Relaxed surfaces of TeCaBaSrO6 (R3)

Miller indices refer to the conventional cell with roughly a = 5.9 Å, c = 14.3 Å. A slab's termination, or an adsorbate's site, needn't be the most stable one. Unless it was free, the lattice is the bulk crystal's, which may come from another functional.

A (01-12) slab (3 Ba, 3 Ca, 18 O, 3 Sr and 3 Te atoms), relaxed in r2SCAN with the first 10 atoms held:
30
Lattice="5.8641 0 0 0 5.9161 0 0 0 26.645" pbc="T T F"
O 0.002 0.338 12.065
Ba 2.96 0 12.243
Sr 5.845 2.958 12.277
O 2.991 2.712 12.415
O 1.464 4.129 14.105
O 4.221 4.423 14.132
Ca 0.053 0 14.327
Te 2.984 2.958 14.327
O 4.47 1.739 14.478
O 1.804 1.449 14.58
O 3.151 3.422 7.917
Ba 5.654 3.014 8.093
O 0.049 5.707 8.228
Sr 2.828 5.717 8.328
O 4.291 1.137 9.95
O 1.138 1.563 9.984
Te 5.855 0.027 10.149
Ca 2.905 2.945 10.104
O 1.523 4.767 10.307
O 4.719 4.396 10.402
O 2.992 3.27 16.273
Ba 0.079 2.963 16.42
Sr 3.028 0.013 16.518
O 5.796 5.73 16.483
Te 0.06 0 18.325
O 4.568 1.338 18.348
O 1.386 1.368 18.288
O 1.457 4.659 18.482
Ca 3.009 3.009 18.612
O 4.633 4.605 18.696

A (01-12) slab (3 Ba, 3 Ca, 18 O, 3 Sr and 3 Te atoms), relaxed in r2SCAN with the first 10 atoms held:
30
Lattice="5.8641 0 0 0 5.9161 0 0 0 26.6037" pbc="T T F"
O 1.464 4.129 12.065
O 4.221 4.423 12.091
Ca 0.053 0 12.286
Te 2.984 2.958 12.286
O 4.47 1.739 12.437
O 1.804 1.449 12.54
O 2.986 3.296 14.189
Sr 2.965 0 14.401
Ba 0.08 2.958 14.367
O 0.112 5.67 14.539
O 1.393 1.23 7.863
O 4.558 1.316 8.011
Ca 2.933 2.915 8.011
Te 0.029 0.024 8.303
O 1.301 4.514 8.415
O 4.564 4.568 8.383
O 0.079 0.386 10.132
Sr 5.797 2.99 10.171
Ba 2.944 5.914 10.175
O 3.008 2.725 10.336
O 4.669 1.456 16.228
O 1.552 1.172 16.307
Ca 2.932 2.97 16.506
Te 0.034 5.894 16.46
O 4.397 4.698 16.564
O 1.2 4.388 16.716
Sr 5.634 2.842 18.258
O 5.858 0.286 18.372
Ba 2.957 0.14 18.507
O 3.316 2.612 18.699

A (0001) slab (6 Ba, 6 Ca, 36 O, 6 Sr and 6 Te atoms), relaxed in r2SCAN with the first 22 atoms held:
60
Lattice="5.9161 0 0 0 10.2469 0 0 0 30.0998" pbc="T T F"
Ca 0 3.416 12.667
Ca 2.958 8.539 12.667
O 5.67 1.55 13.931
Ba 2.958 1.708 13.856
O 1.739 4.135 13.931
O 4.423 4.562 13.931
O 2.712 6.673 13.931
Ba 0 6.831 13.856
O 4.697 9.259 13.931
O 1.465 9.685 13.931
Te 0 0 15.051
Te 2.958 5.123 15.051
O 4.407 0.481 16.157
O 1.171 1.066 16.157
O 3.296 3.576 16.157
O 1.449 5.605 16.157
O 4.129 6.189 16.157
O 0.338 8.7 16.157
Sr 0 3.416 16.298
Sr 2.958 8.539 16.298
Ca 2.958 1.708 17.433
Ca 0 6.831 17.433
Ca 0.049 0.048 8.129
O 1.88 0.612 8.989
O 4.56 1.249 9.114
O 5.706 8.457 9.118
O 2.659 3.301 9.242
Ba 0.018 3.65 9.182
Ba 2.978 8.305 9.242
O 4.6 5.911 9.283
O 1.476 6.214 9.251
Te 2.977 1.703 10.19
Te 0.008 6.856 10.261
Sr 2.974 5.085 11.207
O 3.323 0.113 11.255
O 1.416 2.076 11.312
O 1.209 7.934 11.348
O 4.145 2.716 11.38
O 0.275 5.306 11.423
O 4.471 7.479 11.389
Sr 5.877 10.232 11.613
Ba 5.909 0.001 18.569
O 1.417 2.762 18.682
O 5.706 4.958 18.707
O 4.655 2.408 18.769
Ba 2.963 5.157 18.756
O 1.716 7.549 18.798
O 4.42 8.061 18.767
O 2.643 10.113 18.812
Te 0.014 3.393 19.883
Te 2.929 8.564 19.961
Sr 2.921 2.023 20.682
Sr 5.903 6.566 20.748
O 1.321 4.357 20.847
O 4.47 3.959 20.929
O 0.36 1.763 20.951
O 3.418 7.072 20.99
O 1.293 8.907 21.017
O 3.955 9.838 21.066
Ca 5.843 10.206 21.983

A (10-11) slab (6 Ba, 6 Ca, 36 O, 6 Sr and 6 Te atoms), relaxed in r2SCAN with the first 22 atoms held:
60
Lattice="5.9161 0 0 0 10.1266 0 0 0 30.2697" pbc="T T F"
Ca 2.958 5.002 12.723
Ca 0 10.066 12.723
O 4.177 0.886 13.827
O 1.219 5.95 13.827
Sr 0 3.357 13.948
Sr 2.958 8.421 13.948
O 2.621 3.171 14.052
O 5.579 8.234 14.052
O 1.493 0.743 14.229
O 4.451 5.806 14.229
Te 2.958 1.607 15.135
Te 0 6.671 15.135
O 4.467 2.487 15.961
O 1.509 7.55 15.961
O 3.204 0.03 16.217
O 0.246 5.094 16.217
Ba 2.958 4.97 16.34
Ba 0 10.033 16.34
O 1.787 2.29 16.512
O 4.745 7.353 16.512
Ca 0 3.274 17.546
Ca 2.958 8.337 17.546
Ca 0.035 6.722 8.124
O 4.507 8.004 8.968
O 1.365 2.748 9.145
O 5.526 4.967 9.225
O 1.838 7.14 9.156
O 2.423 9.864 9.235
Sr 5.876 0.243 9.332
O 4.516 2.43 9.356
Sr 2.991 4.686 9.46
Te 2.997 8.35 10.189
Te 5.901 3.342 10.28
O 4.343 9.331 11.212
O 1.34 4.283 11.312
O 3.336 6.764 11.259
Ba 2.938 1.566 11.379
O 0.217 1.763 11.419
O 4.584 3.984 11.566
Ba 0.029 6.706 11.55
O 1.664 8.853 11.57
Sr 2.919 1.58 18.702
O 4.298 4.261 18.791
O 2.617 6.48 18.785
O 1.379 9.562 18.793
O 5.5 1.498 18.986
O 1.64 3.892 18.972
Sr 5.875 6.742 19.038
O 4.532 9.1 19.014
Te 2.913 4.957 19.966
Te 5.87 10.05 20.05
O 4.292 5.901 20.872
Ba 5.868 3.522 20.994
O 1.506 5.637 21.037
O 0.293 8.463 21.004
O 1.257 0.969 21.068
O 3.164 3.396 21.15
Ba 2.918 8.141 21.074
O 4.463 0.476 21.302
Ca 2.926 1.588 22.17

A (10-14) slab (4 Ba, 4 Ca, 24 O, 4 Sr and 4 Te atoms), relaxed in r2SCAN with the first 16 atoms held:
40
Lattice="5.9161 0 0 0 8.3299 0 0 0 27.5965" pbc="T T F"
Ba 0 1.897 12.313
O 3.204 2.069 12.284
Te 2.958 3.981 12.316
O 2.621 5.883 12.338
Ca 2.958 8.146 12.315
Sr 0 6.095 12.361
O 4.467 4.22 13.498
O 1.787 3.74 13.833
O 1.219 8.279 13.764
O 4.451 7.929 14.008
Ca 0 3.944 15.247
Ba 2.958 6.025 15.245
O 0.246 6.198 15.216
Te 0 8.109 15.247
O 5.579 1.681 15.269
Sr 2.958 1.894 15.293
O 1.462 0.027 8.176
O 4.409 8.111 8.239
Ba 2.932 6.328 9.341
Te 0.012 8.178 9.345
O 0.18 6.206 9.431
Sr 3.041 1.491 9.486
O 5.66 1.799 9.518
Ca 5.889 3.996 9.528
O 4.137 4.181 10.785
O 1.391 8.285 10.763
O 4.642 7.987 10.865
O 1.489 3.815 11.06
O 1.514 0.034 16.447
O 4.242 4.06 16.725
O 1.573 3.778 16.791
O 4.807 7.868 16.845
Ca 2.988 8.094 18.028
O 3.127 1.982 18.108
Sr 0.051 5.592 18.07
O 2.666 5.913 18.067
Ba 5.894 2.094 18.226
Te 2.935 3.956 18.226
O 4.443 4.117 19.327
O 1.479 3.867 19.4
